Relaxed structures: Fm-3m KI(110) on C2/m As2Te3(001)

4 cells of KI(110) on 5 of As2Te3(001), with [1-11] along [1-50]; the film is strained by +4.5% and +1.4% in the plane and −1.3% along its normal. The learned potential PET-MAD placed the film on the substrate, for up to three pairs of terminations. DFT then relaxed up to 6 Å on each side of the interface, with the rest of the substrate held and the rest of the film rigid, and the same atoms of each slab alone.

The interface (60 As, 32 I, 32 K and 90 Te atoms), relaxed in r2SCAN+rVV10:
214
Lattice="-10.0541 -7.3267 0 10.0541 -7.3267 0 0 0 61.44" pbc="T T F"
As -6.018 -7.676 6.666
As -1.996 -7.676 6.666
As 2.025 -7.676 6.666
As 6.047 -7.676 6.666
As 0.014 -0.349 6.666
Te 0.003 -12.551 7.513
Te -6.029 -5.224 7.513
Te -2.008 -5.224 7.513
Te 2.014 -5.224 7.513
Te 6.036 -5.224 7.513
Te -8.029 -8.746 8.103
Te -4.008 -8.746 8.103
Te 0.014 -8.746 8.103
Te 4.036 -8.746 8.103
Te 8.057 -8.746 8.103
As -8.047 -6.027 9.482
As -4.025 -6.027 9.482
As -0.003 -6.027 9.482
As 4.018 -6.027 9.482
As 8.04 -6.027 9.482
Te -2.01 -10.848 10.579
Te 2.012 -10.848 10.579
Te -4.021 -3.521 10.579
Te 0.001 -3.521 10.579
Te 4.022 -3.521 10.579
Te -0.002 -14.357 11.235
Te -6.034 -7.03 11.235
Te -2.012 -7.03 11.235
Te 2.009 -7.03 11.235
Te 6.031 -7.03 11.235
As 0 -11.829 12.331
As -6.032 -4.503 12.331
As -2.011 -4.503 12.331
As 2.011 -4.503 12.331
As 6.032 -4.503 12.331
Te -4.022 -9.211 13.791
Te 0 -9.211 13.791
Te 4.022 -9.211 13.791
Te -2.011 -1.884 13.791
Te 2.011 -1.884 13.791
Te -2.011 -12.734 14.262
Te 2.011 -12.734 14.262
Te -4.022 -5.407 14.262
Te 0 -5.407 14.262
Te 4.022 -5.407 14.262
As -2.011 -10.3 15.289
As 2.011 -10.3 15.289
As -4.022 -2.974 15.289
As 0 -2.974 15.289
As 4.022 -2.974 15.289
As 0 -14.109 16.543
As -6.032 -6.782 16.543
As -2.011 -6.782 16.543
As 2.011 -6.782 16.543
As 6.032 -6.782 16.543
Te -4.022 -11.675 17.569
Te 0 -11.675 17.569
Te 4.022 -11.675 17.569
Te -2.011 -4.349 17.569
Te 2.011 -4.349 17.569
Te -8.043 -7.872 18.041
Te -4.022 -7.872 18.041
Te 0 -7.872 18.041
Te 4.022 -7.872 18.041
Te 8.043 -7.872 18.041
As -2.011 -12.58 19.5
As 2.011 -12.58 19.5
As -4.022 -5.253 19.5
As 0 -5.253 19.5
As 4.022 -5.253 19.5
Te -6.032 -10.048 20.585
Te -2.011 -10.048 20.585
Te 2.011 -10.048 20.585
Te 6.032 -10.048 20.585
Te 0 -2.721 20.585
Te 0 -13.552 21.235
Te -6.032 -6.225 21.235
Te -2.011 -6.225 21.235
Te 2.011 -6.225 21.235
Te 6.032 -6.225 21.235
As -4.022 -11.02 22.321
As 0 -11.02 22.321
As 4.022 -11.02 22.321
As -2.011 -3.693 22.321
As 2.011 -3.693 22.321
Te -8.043 -8.401 23.78
Te -4.022 -8.401 23.78
Te 0 -8.401 23.78
Te 4.022 -8.401 23.78
Te 8.043 -8.401 23.78
Te -2.011 -11.924 24.252
Te 2.011 -11.924 24.252
Te -4.022 -4.597 24.252
Te 0 -4.597 24.252
Te 4.022 -4.597 24.252
As -6.033 -9.491 25.278
As -2.011 -9.491 25.278
As 2.011 -9.491 25.278
As 6.032 -9.491 25.278
As 0 -2.164 25.278
As 0 -13.299 26.532
As -6.032 -5.972 26.532
As -2.011 -5.972 26.532
As 2.011 -5.972 26.532
As 6.032 -5.972 26.532
Te -4.022 -10.866 27.559
Te 0 -10.866 27.559
Te 4.022 -10.866 27.559
Te -2.011 -3.539 27.559
Te 2.011 -3.539 27.559
Te -8.043 -7.062 28.03
Te -4.022 -7.062 28.03
Te 0 -7.062 28.03
Te 4.022 -7.062 28.03
Te 8.043 -7.062 28.03
As -2.011 -11.77 29.49
As 2.011 -11.77 29.49
As -4.022 -4.444 29.49
As 0 -4.443 29.49
As 4.022 -4.444 29.49
Te -6.035 -9.249 30.507
Te -1.957 -9.265 30.584
Te -0.058 -1.939 30.589
Te 2.042 -9.293 30.7
Te 6.002 -9.293 30.702
Te -0.025 -12.755 31.228
Te -6.034 -5.42 31.226
Te -1.987 -5.426 31.229
Te 2.021 -5.441 31.214
Te 6.02 -5.439 31.215
As -4.033 -10.254 32.265
As 2.018 -2.929 32.266
As -0.012 -10.3 32.38
As 4.02 -10.329 32.437
As -2.004 -2.974 32.385
Te -8.055 -7.531 33.407
Te -4.013 -7.53 33.402
Te 0.001 -7.602 33.814
Te 8.036 -7.602 33.819
Te 4.02 -7.652 34.019
Te 4.021 -3.656 34.225
Te -2.117 -11.066 34.288
Te 0.105 -3.739 34.294
Te 1.945 -11.188 34.409
Te -3.96 -3.861 34.415
As -6.032 -8.469 34.925
As -2.159 -8.587 35.099
As 0.143 -1.26 35.104
As 1.932 -8.77 35.384
As 6.106 -8.77 35.39
K -1.025 -13.311 37.512
K -1.014 -5.976 37.504
K -6.049 -6.034 37.578
K 4.007 -5.995 37.567
I -0.755 -9.757 37.864
I 4.012 -9.79 37.861
I -1.283 -2.422 37.862
I -6.053 -9.82 38.057
I 1.478 -13.41 40.01
I -3.518 -6.08 40.006
I 1.474 -6.085 40.002
I 6.538 -6.082 40.004
K -3.441 -9.733 40.141
K 1.397 -2.413 40.145
K 1.55 -9.736 40.24
K 6.465 -9.73 40.242
K -1.021 -13.407 42.569
I -6.048 -9.744 42.569
I -1.021 -9.744 42.569
I 4.006 -9.744 42.569
K -6.048 -6.081 42.569
K -1.021 -6.081 42.569
K 4.006 -6.081 42.569
I -1.021 -2.417 42.569
I 1.493 -13.407 45.016
K -3.534 -9.744 45.016
K 1.493 -9.744 45.016
K 6.52 -9.744 45.016
I -3.534 -6.081 45.016
I 1.493 -6.081 45.016
I 6.52 -6.081 45.016
K 1.493 -2.417 45.016
K -1.021 -13.407 47.463
I -6.048 -9.744 47.463
I -1.021 -9.744 47.463
I 4.006 -9.744 47.463
K -6.048 -6.081 47.463
K -1.021 -6.081 47.463
K 4.006 -6.081 47.463
I -1.021 -2.417 47.463
I 1.493 -13.407 49.91
K -3.534 -9.744 49.91
K 1.493 -9.744 49.91
K 6.52 -9.744 49.91
I -3.534 -6.081 49.91
I 1.493 -6.081 49.91
I 6.52 -6.081 49.91
K 1.493 -2.417 49.91
K -1.019 -13.407 52.409
I -6.047 -9.745 52.362
I -1.02 -9.745 52.362
I 4.007 -9.745 52.362
K -6.046 -6.08 52.409
K -1.019 -6.08 52.409
K 4.008 -6.08 52.409
I -1.02 -2.418 52.362
K -3.53 -9.741 54.663
K 1.497 -9.741 54.663
K 6.524 -9.741 54.663
K 1.497 -2.414 54.663
I 1.496 -13.403 54.769
I -3.531 -6.076 54.769
I 1.496 -6.076 54.769
I 6.523 -6.076 54.769

The strained slab of Fm-3m KI(110) alone (32 I and 32 K atoms), relaxed in r2SCAN+rVV10:
64
Lattice="-10.0541 -7.3267 0 10.0541 -7.3267 0 0 0 30.24" pbc="T T F"
I -6.048 -9.746 6.591
I -1.021 -9.746 6.591
I 4.006 -9.746 6.591
I -1.021 -2.419 6.591
K -1.018 -13.415 6.698
K -6.045 -6.088 6.698
K -1.018 -6.088 6.698
K 4.009 -6.088 6.698
K -3.535 -9.749 8.95
K 1.492 -9.749 8.95
K 6.519 -9.749 8.95
K 1.492 -2.422 8.95
I 1.492 -13.411 8.999
I -3.535 -6.084 8.999
I 1.492 -6.084 8.999
I 6.519 -6.084 8.999
K -1.022 -13.411 11.449
I -6.049 -9.747 11.449
I -1.022 -9.747 11.449
I 4.005 -9.747 11.449
K -6.049 -6.084 11.449
K -1.022 -6.084 11.449
K 4.005 -6.084 11.449
I -1.022 -2.421 11.449
I 1.491 -13.411 13.896
K -3.536 -9.747 13.896
K 1.491 -9.747 13.896
K 6.518 -9.747 13.896
I -3.536 -6.084 13.896
I 1.491 -6.084 13.896
I 6.518 -6.084 13.896
K 1.491 -2.421 13.896
K -1.022 -13.411 16.343
I -6.049 -9.747 16.343
I -1.022 -9.747 16.343
I 4.005 -9.747 16.343
K -6.049 -6.084 16.343
K -1.022 -6.084 16.343
K 4.005 -6.084 16.343
I -1.022 -2.421 16.343
I 1.491 -13.411 18.79
K -3.536 -9.747 18.79
K 1.491 -9.747 18.79
K 6.518 -9.747 18.79
I -3.536 -6.084 18.79
I 1.491 -6.084 18.79
I 6.518 -6.084 18.79
K 1.491 -2.421 18.79
I -6.049 -9.748 21.242
I -1.022 -9.748 21.242
I 4.005 -9.748 21.242
I -1.022 -2.422 21.242
K -1.021 -13.41 21.29
K -6.048 -6.084 21.29
K -1.021 -6.084 21.29
K 4.006 -6.084 21.29
K -3.532 -9.744 23.543
K 1.495 -9.744 23.543
K 6.522 -9.744 23.543
K 1.495 -2.418 23.543
I 1.494 -13.406 23.649
I -3.533 -6.079 23.649
I 1.494 -6.079 23.649
I 6.521 -6.079 23.649
